Relaxed structures from a DFT study of interstitial H near the interface of monoclinic HfO2(001) on amorphous SiO2

They can include metastable forms and reference structures, such as a clean host or a free molecule. Learned potentials proposed many of the starting structures, and made any amorphous part.

A periodic cell (HHf100O356Si78, net moment 1 μB), relaxed in HSE06:
535
Lattice="11.5873 11.5557 0 -11.3424 11.5557 0 0 0 26.6217" pbc="T T T"
O -0.966 1.83 0.11
O 0.525 4.082 0.055
O 2.874 8.646 0.087
O -3.524 8.841 0.108
O 7.938 8.835 0.103
O -8.01 11.328 0.099
O 3.452 11.329 0.09
O -0.846 13.392 0.109
O 0.65 15.641 0.055
O 3 20.205 0.092
O 1.174 6.737 0.204
O 1.307 18.293 0.219
O -5.182 15.71 0.314
O 6.278 15.713 0.312
O -1.831 5.3 0.525
O 0.586 9.311 0.51
O -8.561 13.857 0.516
O 2.902 13.859 0.513
O -1.709 16.855 0.525
O 0.711 20.865 0.517
O -3.887 11.82 0.622
O 7.577 11.818 0.622
Hf -5.776 11.411 0.685
Hf 5.688 11.41 0.679
O -6.006 7.025 0.754
O 5.449 7.022 0.761
Hf 3.539 6.786 0.949
Hf 3.673 18.345 0.945
Hf -1.468 9.02 0.973
Hf -1.346 20.573 0.977
Hf 0.784 2.235 1.226
Hf 0.905 13.794 1.225
Hf -3.709 4.492 1.253
Hf -3.584 16.046 1.256
Hf 9.244 12.349 1.411
Hf -2.219 12.35 1.411
Hf -6.614 14.753 1.396
Hf 4.847 14.755 1.393
Hf 2.405 10.105 1.549
Hf 0.126 5.591 1.584
Hf -9.058 10.102 1.557
Hf 0.25 17.146 1.589
Hf -4.644 7.998 1.681
Hf 6.819 7.994 1.677
O 3.616 4.904 1.757
O -10.146 11.875 1.783
O 1.315 11.876 1.777
O -3.03 14.245 1.823
O 8.434 14.247 1.817
O 3.738 16.468 1.76
O -5.61 9.737 1.892
O 5.854 9.736 1.885
O -0.84 7.356 2.002
O -0.715 18.912 2.009
O -1.339 10.695 2.398
O 10.127 10.695 2.401
O -5.873 13.007 2.367
O 5.592 13.012 2.363
O 0.907 3.781 2.543
O -3.721 6.172 2.468
O 1.029 15.337 2.545
O -3.6 17.727 2.467
O -8.18 8.358 2.568
O 3.285 8.365 2.561
O -0.642 1.749 2.742
O -2.849 8.673 2.721
O 8.615 8.672 2.719
O -0.522 13.307 2.74
O 1.68 6.279 2.807
O -7.61 10.965 2.79
O 3.857 10.97 2.778
O -5.039 15.577 2.832
O 6.425 15.58 2.829
O 1.792 17.829 2.83
O -1.136 5.122 3.232
O -7.799 14.413 3.23
O 3.666 14.417 3.225
O -1.021 16.676 3.23
O 1.249 9.746 3.267
O -3.2 12.117 3.287
O 8.267 12.119 3.286
O 1.371 21.297 3.274
O -5.578 7.585 3.491
O 5.889 7.588 3.492
Hf 2.619 4.624 3.69
Hf -1.971 6.974 3.712
Hf 4.837 9.356 3.742
Hf -11.126 11.56 3.658
Hf 0.337 11.563 3.653
Hf -4.195 13.851 3.696
Hf 7.269 13.852 3.69
Hf 2.743 16.181 3.698
Hf -1.85 18.53 3.714
Hf -6.629 9.353 3.751
Hf -7.372 12.614 4.035
Hf 4.094 12.616 4.028
Hf 1.768 7.938 4.124
Hf -2.8 10.305 4.102
Hf 8.667 10.304 4.101
Hf 1.891 19.491 4.135
Hf -0.606 3.357 4.16
Hf -5.148 5.694 4.181
Hf -0.487 14.915 4.161
Hf -5.025 17.25 4.179
O -9.405 12.348 4.415
O 2.059 12.357 4.404
O -2.609 3.044 4.509
O 4.321 5.396 4.473
O -4.81 10.032 4.465
O 6.656 10.039 4.455
O -2.487 14.598 4.516
O 4.445 16.95 4.483
O -0.24 7.573 4.558
O -0.116 19.117 4.57
O -0.921 10.563 5.045
O 10.547 10.559 5.048
O -5.479 12.877 5.041
O 5.985 12.88 5.035
O 1.308 3.642 5.101
O -3.245 5.937 5.123
O 3.641 8.26 5.149
O 1.427 15.203 5.101
O -3.125 17.492 5.122
O -7.821 8.257 5.162
O -0.308 1.472 5.34
O 4.38 10.732 5.341
O -0.189 13.03 5.336
O 2.062 6.081 5.392
O -2.511 8.39 5.375
O -7.084 10.726 5.355
O -4.735 15.34 5.391
O 6.73 15.342 5.388
O 2.193 17.638 5.419
O -2.388 19.946 5.371
O 1.363 8.974 5.914
O -3.185 11.305 5.926
O 8.285 11.303 5.927
O -7.745 13.605 5.904
O 3.72 13.612 5.897
O 1.487 20.531 5.923
O -0.966 4.382 5.961
O 5.956 6.597 6.049
O -0.844 15.943 5.962
O -5.506 6.601 6.053
Hf 1.597 1.744 6.288
Hf -2.98 4.06 6.348
Hf -0.61 8.628 6.339
Hf -5.182 10.965 6.301
Hf 6.285 10.965 6.293
Hf 1.717 13.307 6.28
Hf -0.489 20.18 6.344
Hf 3.925 6.365 6.362
Hf -2.862 15.619 6.358
Hf 4.053 17.919 6.379
Hf -8.357 9.66 6.749
Hf 3.105 9.671 6.734
Hf -1.44 11.984 6.711
Hf 10.031 11.978 6.715
Hf -6.021 14.311 6.722
Hf 5.441 14.313 6.717
Hf 0.779 5.072 6.783
Hf -3.763 7.352 6.798
Hf 0.896 16.626 6.791
Hf -3.645 18.908 6.795
O -9.323 11.451 7.048
O 2.132 11.461 7.027
O 4.369 4.536 7.131
O -4.745 9.128 7.111
O 6.716 9.128 7.094
O -2.374 13.797 7.139
O 9.095 13.795 7.132
O 4.492 16.095 7.143
O -0.165 6.853 7.217
O -0.023 18.417 7.24
O -0.59 10.287 7.64
O -0.46 21.837 7.646
O 1.648 3.36 7.711
O 3.998 7.971 7.747
O -5.133 12.608 7.666
O 6.337 12.611 7.657
O 1.777 14.916 7.712
O -2.892 5.655 7.78
O -7.462 7.963 7.769
O -2.77 17.217 7.777
O -6.676 10.522 7.939
O 4.786 10.527 7.922
O 0.222 12.856 7.946
O 0.11 1.294 7.955
O 2.45 5.926 7.995
O -2.11 8.198 8.04
O -4.322 15.182 8.002
O 7.146 15.184 7.994
O 2.575 17.475 8.043
O -1.985 19.752 8.029
O 2.012 9.338 8.492
O -2.52 11.64 8.519
O 8.958 11.643 8.523
O -7.066 13.987 8.537
O 4.41 13.993 8.535
O 2.134 20.86 8.512
O -0.3 4.719 8.629
O -0.185 16.264 8.62
O -4.797 7.034 8.686
O 6.665 7.041 8.68
Hf -5.798 8.807 8.944
Hf 5.665 8.815 8.941
Hf -10.372 11.118 8.879
Hf 1.088 11.126 8.866
Hf -3.437 13.433 8.908
Hf 8.036 13.43 8.898
Hf 3.335 4.22 8.96
Hf 3.447 15.763 8.973
Hf -1.23 6.518 9.064
Hf -1.114 18.067 9.067
Hf -6.637 12.158 9.296
Hf 4.832 12.154 9.282
Hf 0.171 2.903 9.38
Hf -4.36 5.202 9.442
Hf 2.507 7.575 9.42
Hf -2.087 9.843 9.354
Hf 9.38 9.831 9.357
Hf 0.28 14.451 9.376
Hf -4.254 16.774 9.464
Hf 2.609 19.111 9.457
O 2.831 11.832 9.648
O -4.07 9.527 9.739
O 7.395 9.546 9.718
O -8.629 11.809 9.677
O -6.258 16.437 9.845
O -1.813 2.442 9.867
O 0.51 7.163 9.877
O -1.706 13.991 9.873
O 5.224 16.446 9.866
O 0.65 18.654 9.927
O -0.208 10.133 10.196
O 6.72 12.408 10.249
O -0.083 21.692 10.203
O 2.044 3.185 10.293
O -4.753 12.389 10.265
O 2.143 14.738 10.303
O -2.495 5.385 10.428
O -7.04 7.736 10.393
O 4.418 7.794 10.368
O -2.37 16.928 10.403
O 2.767 5.744 10.541
O -6.324 10.225 10.521
O 5.154 10.256 10.506
O 0.59 12.545 10.549
O -4.011 14.836 10.542
O 7.477 14.848 10.527
O 0.475 0.994 10.553
O 2.959 17.154 10.64
O -1.653 19.466 10.723
O -1.777 7.902 10.754
O 2.105 8.819 11.107
O -2.491 10.942 11.142
O 8.974 10.941 11.144
O -7.018 13.182 11.085
O 4.447 13.18 11.063
O 2.23 20.381 11.114
O -0.17 3.856 11.287
O -0.089 15.416 11.258
O -4.75 6.125 11.521
Hf -9.016 12.758 11.54
Hf 2.452 12.754 11.519
O -4.625 17.609 11.507
Hf -2.211 3.61 11.576
Hf 4.647 5.823 11.639
Hf 7.063 10.449 11.599
Hf -4.401 10.453 11.604
Hf -2.126 15.175 11.589
Hf 4.826 17.474 11.629
Hf 0.133 8.249 11.687
Hf 0.229 19.79 11.716
Hf -0.7 11.52 11.834
Hf 10.761 11.521 11.829
Hf -5.204 13.749 11.819
Hf 6.259 13.757 11.786
Hf 1.706 4.619 11.921
Hf 3.869 9.436 11.874
Hf -7.614 9.454 11.901
Hf 1.675 16.138 12.032
O 7.496 8.732 12.348
O 3.02 11.115 12.309
Hf -3.058 7.033 12.351
O -3.935 8.747 12.388
O -8.436 11.131 12.359
Hf -2.961 18.554 12.369
O 5.136 15.412 12.491
O 1.426 6.84 12.59
O -6.287 15.365 12.614
O 1.583 18.419 12.579
O -0.443 9.817 12.705
O -0.318 21.386 12.715
O -1.694 13.173 12.809
O 9.765 13.194 12.802
O 2.666 14.438 12.841
O 2.532 2.849 12.884
O -4.136 12.21 12.889
O 7.326 12.223 12.873
O -7.462 7.695 13.001
O 3.977 7.7 13
O -3.7 14.603 13.048
O 7.746 14.622 13.03
O -2.072 4.875 13.128
O -5.999 10.466 13.096
O 5.453 10.496 13.083
O -1.996 16.486 13.091
O -0.964 7.04 13.196
O -10.653 12.195 13.158
O 0.823 12.197 13.155
O -0.865 18.612 13.166
O 3.237 5.386 13.306
O 3.407 16.934 13.274
Si 4.121 14.655 13.536
Si 2.694 6.892 13.594
O -6.577 13.087 13.636
O 4.905 13.15 13.589
Si 8.369 13.254 13.637
Si -7.35 14.585 13.577
Si 2.836 18.424 13.593
Si -3.08 13.234 13.653
O 0.592 16.325 13.652
O 0.503 4.745 13.775
Si -0.759 17.128 13.933
Si -0.94 5.608 13.988
Si 5.152 11.603 14.223
O 1.595 9.82 14.281
Si -6.304 11.548 14.259
O 1.729 21.352 14.275
O -3.328 6.883 14.366
O -3.273 18.476 14.357
H 0.731 4.216 14.545
Si -10.633 11.255 14.462
Si 0.823 11.28 14.472
O 2.271 7.398 15.076
O -7.519 10.967 15.11
O -0.687 11.014 15.055
O 10.799 11.005 15.076
O 3.91 11.071 15.066
O -7.522 15.004 15.089
O 4.013 15.053 15.053
O 2.427 18.942 15.074
O -3.147 13.212 15.276
O 8.316 13.232 15.262
O -5.193 11.759 15.399
O 6.255 11.798 15.376
O -0.934 16.924 15.534
Si 1.726 20.328 15.543
O -1.007 5.335 15.584
Si 1.61 8.803 15.55
O -2.495 9.09 15.557
O 8.959 9.102 15.558
O -9.804 11.948 15.696
O 1.621 11.955 15.732
Si -3.225 7.643 15.765
Si -3.114 19.205 15.765
O 0.177 20.171 15.947
O 0.067 8.651 15.986
Si -1.117 9.774 16.014
Si -0.991 21.308 16.013
Si -4.456 12.914 16.236
Si 7.007 12.932 16.225
Si -8.567 11.091 16.312
Si 2.898 11.128 16.303
O -4.684 7.836 16.405
O 6.773 7.843 16.417
O -5.364 14.262 16.419
O 6.12 14.287 16.433
Si -6.755 15.105 16.495
Si 4.727 15.13 16.484
O -9.046 9.578 16.701
O 2.466 9.597 16.684
O 4.754 5.131 16.758
O 4.893 16.707 16.766
O -2.426 6.866 16.978
O -2.305 18.437 16.973
Si -1.204 5.836 17.122
Si -1.083 17.39 17.069
O -1.256 10.333 17.504
O 10.242 10.294 17.514
O 3.656 14.524 17.517
O 0.159 6.553 17.601
O 4.577 7.685 17.646
O -7.941 11.859 17.574
O 3.533 11.88 17.568
O -7.808 14.509 17.552
O 0.286 18.097 17.565
O -6.875 7.697 17.654
O -4.144 12.325 17.707
O 7.326 12.319 17.685
Si -5.364 8.297 17.78
Si 6.084 8.3 17.783
Si 4.205 6.127 17.917
O -5.12 9.881 17.879
O 6.314 9.886 17.878
Si 4.331 17.695 17.925
O 2.624 5.978 18.127
O 2.754 17.548 18.135
O -1.325 16.228 18.217
O -1.438 4.666 18.252
Si -8.269 13.222 18.391
Si 3.202 13.248 18.376
O 1.497 1.697 18.704
Si -4.426 11.071 18.725
Si 7.031 11.074 18.709
O 1.629 13.268 18.703
Si 1.218 6.358 18.8
Si 1.327 17.91 18.775
Si -1.398 10.586 19.076
Si 10.064 10.575 19.078
O 4.987 5.634 19.238
O -4.788 7.667 19.172
O 6.651 7.677 19.181
O 5.116 17.198 19.245
O -2.991 10.693 19.391
O 8.467 10.686 19.368
O -0.59 11.924 19.45
O 10.86 11.926 19.446
O 1.351 7.71 19.648
O 1.442 19.261 19.632
Si -0.739 4.367 19.722
O 0.668 5.17 19.745
O -7.376 13.252 19.715
O 4.103 13.286 19.697
Si -0.632 15.927 19.684
O 0.779 16.722 19.721
Si 0.388 1.451 19.863
O -0.702 9.376 19.905
O -5.515 11.368 19.877
O 5.953 11.39 19.865
Si 0.513 13.022 19.854
O -0.593 20.94 19.938
O -0.433 2.822 20.019
Si -5.311 6.415 20.048
Si 6.14 6.414 20.047
O -0.327 14.382 19.992
O -4.071 5.437 20.324
O -3.964 16.992 20.319
Si 0.738 8.919 20.499
O -9.638 10.106 20.464
O 1.827 10.126 20.457
Si 0.85 20.461 20.505
Si -6.518 12.319 20.703
Si 4.949 12.343 20.686
O -1.55 16.412 20.927
O -1.661 4.856 20.956
O -10.15 12.534 21.207
O 1.314 12.556 21.204
O -5.996 6.816 21.469
O 5.451 6.808 21.467
O -5.503 13.258 21.521
O 5.965 13.271 21.516
Si -3.134 5.008 21.567
Si -9.259 11.215 21.596
Si 2.205 11.238 21.588
O -7.654 11.52 21.573
O 3.809 11.546 21.555
Si -3.016 16.561 21.552
O -6.117 15.741 21.989
O 5.355 15.751 21.988
O 0.549 8.485 22.05
O -3.593 15.143 22.149
O 0.674 20.02 22.057
O 7.876 15.146 22.16
Si -5.093 14.548 22.377
Si 6.373 14.555 22.379
Si 5.03 5.692 22.561
Si 5.157 17.257 22.56
O -3.173 6.195 22.69
O -3.051 17.745 22.68
O -9.747 10.59 23.029
O 1.722 10.607 23.021
O 3.539 5.818 23.103
O 3.665 17.381 23.098
Si 0.748 9.336 23.409
Si 0.868 20.874 23.415
O -5.466 5.846 23.849
O -5.342 17.396 23.844
O -0.687 9.819 23.947
O -5.283 14.027 23.907
O 6.18 14.028 23.906
O -0.567 21.36 23.95
Si -4.073 6.614 23.989
Si -3.948 18.165 23.981
O 7.116 8.171 24.246
O -4.349 8.175 24.253
O 10.263 12.247 24.335
O -1.21 12.258 24.335
O -0.228 2.977 24.422
O 1.705 4.67 24.364
O -0.104 14.539 24.421
O 1.83 16.233 24.363
O -3.182 10.412 24.494
O 8.283 10.408 24.493
Si 3.214 5.171 24.561
O 1.333 8.409 24.594
O -7.811 12.986 24.594
O 3.65 12.992 24.59
Si 3.339 16.733 24.556
O 1.454 19.953 24.603
O -0.759 5.492 24.76
Si -1.657 10.767 24.802
Si 9.81 10.758 24.802
O -0.631 17.053 24.761
Si -6.536 13.986 24.905
Si 4.927 13.989 24.903
O -7.202 15.444 24.93
O 4.264 15.449 24.925
Si 0.329 4.352 25.068
Si 0.455 15.912 25.068
Si -0.368 1.605 25.213
Si -0.248 13.168 25.212
O -3.32 6.031 25.302
Si -4.189 9.418 25.296
Si 7.276 9.413 25.292
O -3.193 17.587 25.294
O 3.443 6.216 25.709
O -5.517 10.203 25.718
O 5.949 10.201 25.714
O -10.209 12.629 25.68
O 1.252 12.632 25.676
O 3.57 17.777 25.705
Si -1.781 6.212 25.776
Si -1.658 17.767 25.776
O -1.323 7.717 26.008
Si -8.574 12.652 25.987
Si 2.887 12.655 25.982
O -1.197 19.27 26.015
Si 1.376 8.218 26.192
Si 1.502 19.772 26.201
O -1.492 10.762 26.417
O 9.972 10.757 26.418
O -6.134 13.388 26.375
O 5.329 13.389 26.372
